Relaxed structures from a DFT study of Ir(EtCp)(cod) adsorbed on Ir(111) precovered with 5.6 NH per nm²

They can include metastable forms and reference structures, such as a clean host or a free molecule. Learned potentials proposed many of the starting structures, and made any amorphous part.

A slab (C15H30Ir151N9), relaxed in rev-vdW-DF2 with the first 100 atoms held:
205
Lattice="13.643 0 0 -6.8215 11.8152 0 0 0 32.5" pbc="T T F"
Ir 1.364 0.788 6
Ir 4.093 0.788 6
Ir 6.821 0.788 6
Ir 9.55 0.788 6
Ir 12.279 0.788 6
Ir 0 3.151 6
Ir 2.729 3.151 6
Ir 5.457 3.151 6
Ir 8.186 3.151 6
Ir 10.914 3.151 6
Ir -1.364 5.514 6
Ir 1.364 5.514 6
Ir 4.093 5.514 6
Ir 6.822 5.514 6
Ir 9.55 5.514 6
Ir -2.729 7.877 6
Ir 0 7.877 6
Ir 2.729 7.877 6
Ir 5.457 7.877 6
Ir 8.186 7.877 6
Ir -4.093 10.24 6
Ir -1.364 10.24 6
Ir 1.364 10.24 6
Ir 4.093 10.24 6
Ir 6.822 10.24 6
Ir 0 0 8.228
Ir 2.729 0 8.228
Ir 5.457 0 8.228
Ir 8.186 0 8.228
Ir 10.914 0 8.228
Ir -1.364 2.363 8.228
Ir 1.364 2.363 8.228
Ir 4.093 2.363 8.228
Ir 6.822 2.363 8.228
Ir 9.55 2.363 8.228
Ir -2.729 4.726 8.228
Ir 0 4.726 8.228
Ir 2.729 4.726 8.228
Ir 5.457 4.726 8.228
Ir 8.186 4.726 8.228
Ir -4.093 7.089 8.228
Ir -1.364 7.089 8.228
Ir 1.364 7.089 8.228
Ir 4.093 7.089 8.228
Ir 6.821 7.089 8.228
Ir -5.457 9.452 8.228
Ir -2.729 9.452 8.228
Ir 0 9.452 8.228
Ir 2.729 9.452 8.228
Ir 5.457 9.452 8.228
Ir 0 1.575 10.456
Ir 2.729 1.575 10.456
Ir 5.457 1.575 10.456
Ir 8.186 1.575 10.456
Ir 10.914 1.575 10.456
Ir -1.364 3.938 10.456
Ir 1.364 3.938 10.456
Ir 4.093 3.938 10.456
Ir 6.822 3.938 10.456
Ir 9.55 3.938 10.456
Ir -2.729 6.301 10.456
Ir 0 6.301 10.456
Ir 2.729 6.301 10.456
Ir 5.457 6.301 10.456
Ir 8.186 6.301 10.456
Ir -4.093 8.665 10.456
Ir -1.364 8.665 10.456
Ir 1.364 8.665 10.456
Ir 4.093 8.665 10.456
Ir 6.821 8.665 10.456
Ir -5.457 11.027 10.456
Ir -2.729 11.027 10.456
Ir 0 11.027 10.456
Ir 2.729 11.027 10.456
Ir 5.457 11.027 10.456
Ir 1.364 0.788 12.684
Ir 4.093 0.788 12.684
Ir 6.821 0.788 12.684
Ir 9.55 0.788 12.684
Ir 12.279 0.788 12.684
Ir 0 3.151 12.684
Ir 2.729 3.151 12.684
Ir 5.457 3.151 12.684
Ir 8.186 3.151 12.684
Ir 10.914 3.151 12.684
Ir -1.364 5.514 12.684
Ir 1.364 5.514 12.684
Ir 4.093 5.514 12.684
Ir 6.822 5.514 12.684
Ir 9.55 5.514 12.684
Ir -2.729 7.877 12.684
Ir 0 7.877 12.684
Ir 2.729 7.877 12.684
Ir 5.457 7.877 12.684
Ir 8.186 7.877 12.684
Ir -4.093 10.24 12.684
Ir -1.364 10.24 12.684
Ir 1.364 10.24 12.684
Ir 4.093 10.24 12.684
Ir 6.822 10.24 12.684
Ir 13.639 0 14.848
Ir 2.733 0 14.922
Ir 8.186 0.008 14.892
Ir -1.359 2.356 14.932
Ir 1.364 2.36 14.932
Ir 4.091 2.372 14.89
Ir 6.814 2.363 14.918
Ir 9.549 2.368 14.87
Ir -0.002 4.727 14.858
Ir 2.725 4.735 14.926
Ir 5.453 4.725 14.852
Ir 8.185 4.718 14.925
Ir 10.916 4.716 14.915
Ir -4.092 7.096 14.888
Ir -1.369 7.084 14.922
Ir 1.356 7.096 14.918
Ir 4.102 7.087 14.895
Ir 6.828 7.075 14.9
Ir -0.002 9.438 14.926
Ir -5.454 9.454 14.91
Ir -2.725 9.459 14.879
Ir 2.733 9.454 14.883
Ir 5.458 9.453 14.916
Ir -1.359 11.807 14.916
Ir 4.091 11.812 14.928
Ir -0.002 1.557 17.137
Ir 8.152 1.6 17.128
Ir 10.896 1.575 17.116
Ir -1.318 3.912 17.133
Ir 6.77 3.912 17.12
Ir -2.732 6.292 17.139
Ir -0.036 6.316 17.143
Ir 2.731 6.312 17.118
Ir 5.5 6.31 17.148
Ir -1.377 8.625 17.136
Ir 6.824 8.614 17.064
Ir -4.133 8.697 17.144
Ir -5.5 11.001 17.131
Ir 0.043 11.036 17.121
Ir 5.499 1.539 17.151
Ir 2.741 1.607 17.157
Ir 1.419 3.91 17.161
Ir 9.552 3.936 17.248
Ir 4.059 3.975 17.161
Ir 8.19 6.338 17.155
Ir 4.161 8.655 17.171
Ir -2.737 11.021 17.222
Ir 2.755 11.026 17.154
Ir 5.405 10.999 17.152
Ir 1.319 8.636 17.309
N 4.102 0.844 18.435
N 9.536 2.269 18.427
N 0.04 4.734 18.384
N 5.452 4.734 18.405
N 9.543 5.586 18.437
N 2.813 7.828 18.431
N -2.728 9.374 18.426
N 1.369 10.323 18.447
N 6.793 11.787 18.393
H 0.05 4.739 19.407
H 5.457 4.741 19.43
H 6.771 11.773 19.419
H 4.113 0.85 19.46
H 9.548 2.185 19.463
H 9.538 5.617 19.461
H 2.839 7.806 19.455
H -2.737 9.357 19.451
H 1.344 10.357 19.472
H 7.073 2.078 19.837
H 3.681 11.388 19.913
H 12.08 1.726 19.976
H 7.706 4.267 20.077
C 10.905 0.025 20.82
H 0.22 3.12 20.776
H 9.945 4.04 20.752
C 11.763 1.159 20.852
C 7.07 2.371 20.901
C 7.758 3.742 21.046
H 6.001 2.428 21.193
H 7.599 0.273 21.306
H -1.193 4.064 21.314
C 9.226 3.603 21.459
C 7.776 1.287 21.693
C -0.271 3.567 21.655
H 7.232 4.381 21.775
Ir 9.841 1.641 22.039
H 0.402 4.332 22.068
C 12.105 1.442 22.224
C 3.863 11.422 22.18
H 3.274 10.562 22.495
C -0.58 2.495 22.701
C 9.651 3.587 22.838
C 11.459 0.458 23.046
H 0.362 1.997 22.995
H 10.634 4.034 23.044
C 8.031 1.406 23.109
H 6.684 3.069 23.422
H -0.974 2.959 23.62
H 8.05 0.471 23.683
C 7.572 2.629 23.903
C 8.699 3.666 24.017
H 11.555 0.365 24.125
H 8.294 4.691 24.13
H 7.247 2.315 24.907
H 9.285 3.463 24.928

A slab (C15H30Ir151N9), relaxed in rev-vdW-DF2 with the first 100 atoms held:
205
Lattice="13.643 0 0 -6.8215 11.8152 0 0 0 32.5" pbc="T T F"
Ir 1.364 0.788 6
Ir 4.093 0.788 6
Ir 6.821 0.788 6
Ir 9.55 0.788 6
Ir 12.279 0.788 6
Ir 0 3.151 6
Ir 2.729 3.151 6
Ir 5.457 3.151 6
Ir 8.186 3.151 6
Ir 10.914 3.151 6
Ir -1.364 5.514 6
Ir 1.364 5.514 6
Ir 4.093 5.514 6
Ir 6.822 5.514 6
Ir 9.55 5.514 6
Ir -2.729 7.877 6
Ir 0 7.877 6
Ir 2.729 7.877 6
Ir 5.457 7.877 6
Ir 8.186 7.877 6
Ir -4.093 10.24 6
Ir -1.364 10.24 6
Ir 1.364 10.24 6
Ir 4.093 10.24 6
Ir 6.822 10.24 6
Ir 0 0 8.228
Ir 2.729 0 8.228
Ir 5.457 0 8.228
Ir 8.186 0 8.228
Ir 10.914 0 8.228
Ir -1.364 2.363 8.228
Ir 1.364 2.363 8.228
Ir 4.093 2.363 8.228
Ir 6.822 2.363 8.228
Ir 9.55 2.363 8.228
Ir -2.729 4.726 8.228
Ir 0 4.726 8.228
Ir 2.729 4.726 8.228
Ir 5.457 4.726 8.228
Ir 8.186 4.726 8.228
Ir -4.093 7.089 8.228
Ir -1.364 7.089 8.228
Ir 1.364 7.089 8.228
Ir 4.093 7.089 8.228
Ir 6.821 7.089 8.228
Ir -5.457 9.452 8.228
Ir -2.729 9.452 8.228
Ir 0 9.452 8.228
Ir 2.729 9.452 8.228
Ir 5.457 9.452 8.228
Ir 0 1.575 10.456
Ir 2.729 1.575 10.456
Ir 5.457 1.575 10.456
Ir 8.186 1.575 10.456
Ir 10.914 1.575 10.456
Ir -1.364 3.938 10.456
Ir 1.364 3.938 10.456
Ir 4.093 3.938 10.456
Ir 6.822 3.938 10.456
Ir 9.55 3.938 10.456
Ir -2.729 6.301 10.456
Ir 0 6.301 10.456
Ir 2.729 6.301 10.456
Ir 5.457 6.301 10.456
Ir 8.186 6.301 10.456
Ir -4.093 8.665 10.456
Ir -1.364 8.665 10.456
Ir 1.364 8.665 10.456
Ir 4.093 8.665 10.456
Ir 6.821 8.665 10.456
Ir -5.457 11.027 10.456
Ir -2.729 11.027 10.456
Ir 0 11.027 10.456
Ir 2.729 11.027 10.456
Ir 5.457 11.027 10.456
Ir 1.364 0.788 12.684
Ir 4.093 0.788 12.684
Ir 6.821 0.788 12.684
Ir 9.55 0.788 12.684
Ir 12.279 0.788 12.684
Ir 0 3.151 12.684
Ir 2.729 3.151 12.684
Ir 5.457 3.151 12.684
Ir 8.186 3.151 12.684
Ir 10.914 3.151 12.684
Ir -1.364 5.514 12.684
Ir 1.364 5.514 12.684
Ir 4.093 5.514 12.684
Ir 6.822 5.514 12.684
Ir 9.55 5.514 12.684
Ir -2.729 7.877 12.684
Ir 0 7.877 12.684
Ir 2.729 7.877 12.684
Ir 5.457 7.877 12.684
Ir 8.186 7.877 12.684
Ir -4.093 10.24 12.684
Ir -1.364 10.24 12.684
Ir 1.364 10.24 12.684
Ir 4.093 10.24 12.684
Ir 6.822 10.24 12.684
Ir 13.639 0 14.848
Ir 8.187 0.008 14.895
Ir -1.361 2.357 14.935
Ir 1.365 2.357 14.928
Ir 4.091 2.371 14.89
Ir 6.815 2.361 14.922
Ir 9.549 2.366 14.872
Ir -0.003 4.726 14.855
Ir 2.726 4.737 14.924
Ir 5.455 4.725 14.851
Ir 8.184 4.718 14.924
Ir 10.917 4.715 14.913
Ir -4.093 7.096 14.888
Ir -1.371 7.083 14.921
Ir 1.355 7.096 14.915
Ir 4.103 7.088 14.896
Ir 6.827 7.075 14.901
Ir -0.002 9.439 14.925
Ir -5.455 9.454 14.911
Ir -2.726 9.458 14.878
Ir 2.733 9.455 14.883
Ir 5.458 9.454 14.917
Ir -4.088 11.813 14.921
Ir -1.36 11.807 14.918
Ir 4.09 11.813 14.929
Ir -0.001 1.559 17.133
Ir 8.151 1.603 17.133
Ir 10.896 1.576 17.122
Ir -1.314 3.912 17.144
Ir 1.418 3.911 17.145
Ir 6.772 3.91 17.126
Ir 4.064 3.974 17.15
Ir -2.734 6.291 17.137
Ir -0.032 6.31 17.139
Ir 2.731 6.312 17.117
Ir -1.376 8.624 17.132
Ir 6.824 8.613 17.066
Ir -4.132 8.697 17.146
Ir -5.501 11.001 17.134
Ir 0.042 11.036 17.121
Ir 5.499 1.538 17.157
Ir 2.74 1.605 17.154
Ir 9.553 3.938 17.234
Ir 5.499 6.307 17.151
Ir 8.188 6.339 17.155
Ir 4.16 8.654 17.17
Ir -2.738 11.019 17.227
Ir 2.756 11.027 17.16
Ir 5.398 10.997 17.156
Ir 1.318 8.636 17.299
N 4.098 0.845 18.437
N 9.537 2.287 18.433
N 0.057 4.729 18.385
N 5.452 4.729 18.407
N 9.537 5.577 18.433
N 2.807 7.834 18.429
N -2.724 9.37 18.428
N 1.368 10.318 18.444
N 6.783 11.79 18.388
H 5.449 4.721 19.432
H 0.15 4.754 19.421
H 6.77 11.786 19.411
H 4.114 0.853 19.462
H 9.538 2.263 19.458
H 9.537 5.589 19.458
H 2.815 7.841 19.455
H -2.728 9.344 19.453
H 1.352 10.334 19.468
H -1.869 6.837 19.802
H 2.09 3.296 19.853
H 3.268 5.693 20.002
H 0.418 7.098 20
H -2.006 4.565 20.241
H 1.688 1.003 20.571
C 2.353 3.804 20.78
C -1.565 6.602 20.837
H 0.15 1.819 20.899
C 2.998 5.08 20.862
C -0.055 6.808 20.948
C -1.966 5.155 21.174
C 0.955 1.226 21.363
H -2.09 7.321 21.489
H 10.658 5.112 21.615
H 0.531 0.273 21.715
Ir 1.016 5.23 21.925
H 1.466 7.905 22.026
C 2.168 3.318 22.125
H -0.996 3.397 22.078
C -0.965 4.495 22.106
C 3.283 5.35 22.247
C 0.565 7.288 22.155
C 1.604 1.982 22.521
H 3.77 6.242 22.636
H 2.42 1.369 22.945
C 2.781 4.273 23.02
H 0.877 2.116 23.341
H -0.772 8.538 23.331
C -0.547 5.094 23.35
C -0.197 7.596 23.433
H -2.128 6.569 23.464
C -1.106 6.428 23.848
H 2.824 4.187 24.104
H -0.268 4.397 24.15
H 0.545 7.774 24.228
H -1.198 6.398 24.944

A slab (C15H30Ir151N9), relaxed in rev-vdW-DF2 with the first 100 atoms held:
205
Lattice="13.643 0 0 -6.8215 11.8152 0 0 0 32.5" pbc="T T F"
Ir 1.364 0.788 6
Ir 4.093 0.788 6
Ir 6.821 0.788 6
Ir 9.55 0.788 6
Ir 12.279 0.788 6
Ir 0 3.151 6
Ir 2.729 3.151 6
Ir 5.457 3.151 6
Ir 8.186 3.151 6
Ir 10.914 3.151 6
Ir -1.364 5.514 6
Ir 1.364 5.514 6
Ir 4.093 5.514 6
Ir 6.822 5.514 6
Ir 9.55 5.514 6
Ir -2.729 7.877 6
Ir 0 7.877 6
Ir 2.729 7.877 6
Ir 5.457 7.877 6
Ir 8.186 7.877 6
Ir -4.093 10.24 6
Ir -1.364 10.24 6
Ir 1.364 10.24 6
Ir 4.093 10.24 6
Ir 6.822 10.24 6
Ir 0 0 8.228
Ir 2.729 0 8.228
Ir 5.457 0 8.228
Ir 8.186 0 8.228
Ir 10.914 0 8.228
Ir -1.364 2.363 8.228
Ir 1.364 2.363 8.228
Ir 4.093 2.363 8.228
Ir 6.822 2.363 8.228
Ir 9.55 2.363 8.228
Ir -2.729 4.726 8.228
Ir 0 4.726 8.228
Ir 2.729 4.726 8.228
Ir 5.457 4.726 8.228
Ir 8.186 4.726 8.228
Ir -4.093 7.089 8.228
Ir -1.364 7.089 8.228
Ir 1.364 7.089 8.228
Ir 4.093 7.089 8.228
Ir 6.821 7.089 8.228
Ir -5.457 9.452 8.228
Ir -2.729 9.452 8.228
Ir 0 9.452 8.228
Ir 2.729 9.452 8.228
Ir 5.457 9.452 8.228
Ir 0 1.575 10.456
Ir 2.729 1.575 10.456
Ir 5.457 1.575 10.456
Ir 8.186 1.575 10.456
Ir 10.914 1.575 10.456
Ir -1.364 3.938 10.456
Ir 1.364 3.938 10.456
Ir 4.093 3.938 10.456
Ir 6.822 3.938 10.456
Ir 9.55 3.938 10.456
Ir -2.729 6.301 10.456
Ir 0 6.301 10.456
Ir 2.729 6.301 10.456
Ir 5.457 6.301 10.456
Ir 8.186 6.301 10.456
Ir -4.093 8.665 10.456
Ir -1.364 8.665 10.456
Ir 1.364 8.665 10.456
Ir 4.093 8.665 10.456
Ir 6.821 8.665 10.456
Ir -5.457 11.027 10.456
Ir -2.729 11.027 10.456
Ir 0 11.027 10.456
Ir 2.729 11.027 10.456
Ir 5.457 11.027 10.456
Ir 1.364 0.788 12.684
Ir 4.093 0.788 12.684
Ir 6.821 0.788 12.684
Ir 9.55 0.788 12.684
Ir 12.279 0.788 12.684
Ir 0 3.151 12.684
Ir 2.729 3.151 12.684
Ir 5.457 3.151 12.684
Ir 8.186 3.151 12.684
Ir 10.914 3.151 12.684
Ir -1.364 5.514 12.684
Ir 1.364 5.514 12.684
Ir 4.093 5.514 12.684
Ir 6.822 5.514 12.684
Ir 9.55 5.514 12.684
Ir -2.729 7.877 12.684
Ir 0 7.877 12.684
Ir 2.729 7.877 12.684
Ir 5.457 7.877 12.684
Ir 8.186 7.877 12.684
Ir -4.093 10.24 12.684
Ir -1.364 10.24 12.684
Ir 1.364 10.24 12.684
Ir 4.093 10.24 12.684
Ir 6.822 10.24 12.684
Ir 13.639 0 14.846
Ir 2.733 -0.001 14.921
Ir 8.185 0.009 14.894
Ir 1.366 2.36 14.929
Ir 4.092 2.372 14.891
Ir 6.814 2.361 14.923
Ir 9.548 2.367 14.872
Ir 12.281 2.355 14.932
Ir -0.002 4.727 14.857
Ir 2.725 4.735 14.925
Ir 5.454 4.724 14.852
Ir 8.184 4.717 14.925
Ir 10.915 4.717 14.912
Ir -4.093 7.096 14.889
Ir -1.369 7.084 14.925
Ir 1.355 7.096 14.919
Ir 4.102 7.087 14.894
Ir 6.828 7.072 14.899
Ir -0.002 9.438 14.927
Ir -5.454 9.455 14.909
Ir -2.726 9.458 14.879
Ir 2.733 9.455 14.883
Ir 5.459 9.454 14.914
Ir -1.36 11.807 14.919
Ir 4.088 11.814 14.927
Ir -0.002 1.558 17.128
Ir 8.151 1.603 17.133
Ir 10.896 1.575 17.121
Ir -1.317 3.913 17.127
Ir 6.77 3.911 17.127
Ir -2.732 6.293 17.14
Ir -0.036 6.313 17.148
Ir 2.731 6.312 17.119
Ir 5.498 6.309 17.146
Ir -1.378 8.625 17.137
Ir 6.824 8.613 17.06
Ir -4.134 8.699 17.148
Ir -5.502 11.001 17.138
Ir 0.044 11.035 17.122
Ir 5.402 11 17.147
Ir 5.5 1.539 17.16
Ir 2.741 1.605 17.152
Ir 1.417 3.91 17.155
Ir 9.552 3.938 17.234
Ir 4.059 3.975 17.16
Ir 8.19 6.338 17.157
Ir 4.157 8.653 17.161
Ir -2.74 11.02 17.222
Ir 2.758 11.028 17.161
Ir 1.32 8.634 17.308
N 4.098 0.841 18.435
N 9.539 2.287 18.433
N 0.039 4.724 18.386
N 5.45 4.737 18.407
N 9.543 5.576 18.437
N 2.817 7.829 18.431
N -2.727 9.375 18.43
N 1.371 10.32 18.447
N 6.781 11.794 18.385
H 0.049 4.7 19.411
H 5.45 4.747 19.431
H 6.752 11.764 19.426
H 4.093 0.841 19.46
H 9.542 2.261 19.458
H 9.542 5.585 19.461
H 2.853 7.815 19.456
H -2.733 9.364 19.455
H 1.351 10.341 19.471
H 6.633 9.15 19.746
H 1.948 1.998 19.937
H -0.323 2.327 19.894
H 4.34 10.515 20.062
H -4.823 11.516 20.437
C 6.149 9.373 20.699
C 1.506 1.812 20.931
C 0.059 2.333 20.93
C 4.935 10.087 20.869
C 1.566 0.314 21.241
H 0.014 3.389 21.274
H 11.723 1.548 21.497
H 2.128 2.366 21.654
C 12.783 1.473 21.777
C 6.633 9.012 22.001
Ir 6.566 11.263 21.973
H 7.543 8.448 22.2
C 4.672 10.175 22.288
C -5.087 11.631 22.584
H 3.797 10.641 22.737
H -4.523 10.694 22.687
C 5.701 9.454 23.001
C -0.576 1.169 23.159
H 0.951 2.68 23.427
C 1.827 0.712 23.807
H 12.195 1.031 23.809
H 2.805 1.23 23.843
C 0.662 1.714 23.872
C 5.742 9.099 24.459
H 5.105 8.209 24.619
H 1.792 0.061 24.696
H 6.768 8.786 24.712
H 0.414 1.929 24.923
H 4.277 10.553 25.181
H 5.969 11.077 25.327
C 5.298 10.211 25.409
H 5.305 9.859 26.45
